Relaxed structures: P6222 NbGe2(10-10) on I4/mcm Co2B(101)

1 cell of NbGe2(10-10) on 2 of Co2B(101), with [1-210] along [010]; the film is strained by −0.9% and −4.1% in the plane and +1.9% along its normal. The learned potential PET-MAD placed the film on the substrate, for up to three pairs of terminations. DFT then relaxed up to 6 Å on each side of the interface, with the rest of the substrate held and the rest of the film rigid, and the same atoms of each slab alone.

The interface (14 B, 28 Co, 18 Ge and 9 Nb atoms), relaxed in r2SCAN+rVV10:
69
Lattice="-2.9654 3.9182 0 -5.1771 -3.9182 0 0 0 38.4" pbc="T T F"
Co -7.168 -0.301 7.389
Co -3.097 -0.301 7.389
B -3.166 -2.396 7.651
B -2.06 1.522 7.651
Co -5.202 -1.894 7.913
Co -4.096 2.024 7.913
Co -5.202 0.182 8.995
Co -1.131 0.182 8.995
B -4.272 -3.233 9.257
B -3.166 0.685 9.257
Co -3.236 -1.411 9.519
Co -2.13 2.508 9.519
Co -5.309 -1.974 10.601
Co -4.203 1.944 10.601
B -4.272 -0.152 10.863
B -0.201 -0.152 10.863
Co -6.308 0.351 11.125
Co -2.236 0.351 11.125
Co -3.342 -1.491 12.207
Co -2.236 2.427 12.207
B -5.378 -0.989 12.469
B -1.307 -0.989 12.469
Co -5.447 -3.084 12.731
Co -4.341 0.834 12.731
Co -6.411 0.263 13.822
Co -2.336 0.261 13.823
B -6.476 -1.831 14.064
B -5.37 2.088 14.056
Co -4.445 -1.342 14.336
Co -3.332 2.571 14.341
Co -5.567 -3.183 15.421
Co -4.45 0.734 15.407
B -3.529 -2.665 15.743
B -2.379 1.18 15.76
Co -6.545 -0.851 15.937
Co -2.46 -0.889 15.945
Co -4.588 -1.36 17.018
Co -3.402 2.414 16.968
B -4.55 -3.401 17.155
B -3.441 0.385 17.185
Co -5.518 0.973 17.574
Co -1.381 0.752 17.686
Nb -6.837 -0.917 18.817
Ge -4.251 -0.517 19.236
Ge -4.236 2.493 19.16
Ge -5.324 -2.853 19.912
Nb -2.577 0.654 20.808
Nb -5.812 1.274 20.773
Ge -6.784 -0.985 21.603
Ge -4.322 -0.657 22.23
Ge -4.057 2.584 22.213
Nb -5.302 -2.95 23.009
Ge -2.611 0.646 23.672
Ge -5.765 1.271 23.665
Ge -6.784 -0.995 24.369
Nb -4.31 -0.664 25.135
Nb -4.079 2.592 25.137
Ge -5.302 -2.953 25.94
Ge -2.591 0.608 26.636
Ge -5.798 1.312 26.627
Nb -6.785 -0.995 27.264
Ge -4.335 -0.729 28.094
Ge -4.056 2.643 28.09
Ge -5.299 -2.962 29.033
Nb -2.64 0.667 29.449
Nb -5.748 1.251 29.447
Ge -6.78 -1.002 30.276
Ge -4.274 -0.936 30.98
Ge -4.118 2.845 30.971

The strained slab of P6222 NbGe2(10-10) alone (18 Ge and 9 Nb atoms), relaxed in r2SCAN+rVV10:
27
Lattice="-2.9654 3.9182 0 -5.1771 -3.9182 0 0 0 25.6" pbc="T T F"
Nb -6.748 -1.042 6.783
Ge -4.269 -0.467 6.982
Ge -4.052 2.311 6.987
Ge -5.265 -3 7.78
Nb -2.537 0.598 8.641
Nb -5.783 1.238 8.643
Ge -6.749 -1.041 9.46
Ge -4.302 -0.705 10.027
Ge -4.018 2.541 10.028
Nb -5.267 -3 10.827
Ge -2.588 0.601 11.5
Ge -5.734 1.235 11.499
Ge -6.751 -1.041 12.209
Nb -4.278 -0.71 12.975
Nb -4.046 2.546 12.977
Ge -5.269 -2.999 13.78
Ge -2.558 0.562 14.475
Ge -5.766 1.266 14.467
Nb -6.753 -1.041 15.104
Ge -4.302 -0.775 15.934
Ge -4.024 2.597 15.929
Ge -5.267 -3.008 16.873
Nb -2.607 0.62 17.289
Nb -5.716 1.205 17.286
Ge -6.747 -1.048 18.116
Ge -4.241 -0.982 18.82
Ge -4.085 2.799 18.81

The interface (14 B, 28 Co, 18 Ge and 9 Nb atoms), relaxed in r2SCAN+rVV10:
69
Lattice="-2.9654 3.9182 0 -5.1771 -3.9182 0 0 0 38.4" pbc="T T F"
Co -7.168 -0.301 7.399
Co -3.097 -0.301 7.399
B -3.166 -2.396 7.661
B -2.06 1.522 7.661
Co -5.202 -1.894 7.923
Co -4.096 2.024 7.923
Co -5.202 0.182 9.005
Co -1.131 0.182 9.005
B -4.272 -3.233 9.266
B -3.166 0.685 9.266
Co -3.236 -1.411 9.528
Co -2.13 2.508 9.528
Co -5.309 -1.974 10.61
Co -4.203 1.944 10.61
B -4.272 -0.152 10.872
B -0.201 -0.152 10.872
Co -6.308 0.351 11.134
Co -2.236 0.351 11.134
Co -3.342 -1.491 12.216
Co -2.236 2.427 12.216
B -5.378 -0.989 12.478
B -1.307 -0.989 12.478
Co -5.447 -3.084 12.74
Co -4.341 0.834 12.74
Co -6.414 0.265 13.833
Co -2.34 0.28 13.822
B -6.476 -1.823 14.078
B -2.403 -1.813 14.059
Co -3.333 2.602 14.346
Co -4.442 -1.339 14.351
Co -5.549 -3.163 15.443
Co -4.468 0.753 15.399
B -2.418 1.254 15.733
B -6.493 1.232 15.775
Co -2.488 -0.843 15.921
Co -6.523 -0.855 15.969
Co -3.474 2.522 16.972
Co -4.515 -1.396 17.107
B -3.484 0.51 17.148
B -7.522 0.441 17.212
Co -5.499 0.885 17.584
Co -1.438 0.985 17.625
Ge -2.605 -0.911 18.624
Ge -2.731 3.014 19.092
Ge -5.397 -0.839 19.326
Nb -1.432 0.842 20.438
Nb -4.516 1.432 20.501
Ge -4.082 -2.797 21.131
Ge -3.093 -0.555 21.836
Ge -2.858 2.813 21.935
Nb -5.556 -0.826 22.648
Ge -1.375 0.78 23.316
Ge -4.591 1.482 23.327
Ge -4.087 -2.777 24.013
Nb -3.094 -0.49 24.795
Nb -2.862 2.767 24.793
Ge -5.567 -0.818 25.558
Ge -1.405 0.817 26.274
Ge -4.548 1.462 26.28
Nb -4.084 -2.777 26.95
Ge -3.099 -0.518 27.781
Ge -2.851 2.797 27.778
Ge -5.564 -0.817 28.322
Nb -1.369 0.846 29.123
Nb -4.581 1.438 29.126
Ge -4.081 -2.778 30.082
Ge -3.042 -0.275 30.801
Ge -2.903 2.561 30.798
Nb -5.564 -0.816 30.994

The strained slab of P6222 NbGe2(10-10) alone (18 Ge and 9 Nb atoms), relaxed in r2SCAN+rVV10:
27
Lattice="-2.9654 3.9182 0 -5.1771 -3.9182 0 0 0 25.6" pbc="T T F"
Ge -3.07 -0.698 6.8
Ge -2.865 3.028 6.796
Ge -5.556 -0.797 7.454
Nb -1.435 0.873 8.283
Nb -4.501 1.454 8.28
Ge -4.073 -2.755 8.869
Ge -3.091 -0.528 9.685
Ge -2.847 2.853 9.684
Nb -5.558 -0.797 10.487
Ge -1.358 0.808 11.122
Ge -4.582 1.516 11.122
Ge -4.076 -2.756 11.837
Nb -3.085 -0.467 12.612
Nb -2.854 2.79 12.61
Ge -5.559 -0.795 13.375
Ge -1.397 0.839 14.091
Ge -4.539 1.484 14.097
Nb -4.075 -2.754 14.767
Ge -3.091 -0.496 15.598
Ge -2.842 2.819 15.595
Ge -5.556 -0.795 16.139
Nb -1.361 0.868 16.94
Nb -4.572 1.46 16.943
Ge -4.072 -2.755 17.899
Ge -3.034 -0.252 18.618
Ge -2.894 2.583 18.615
Nb -5.556 -0.794 18.811
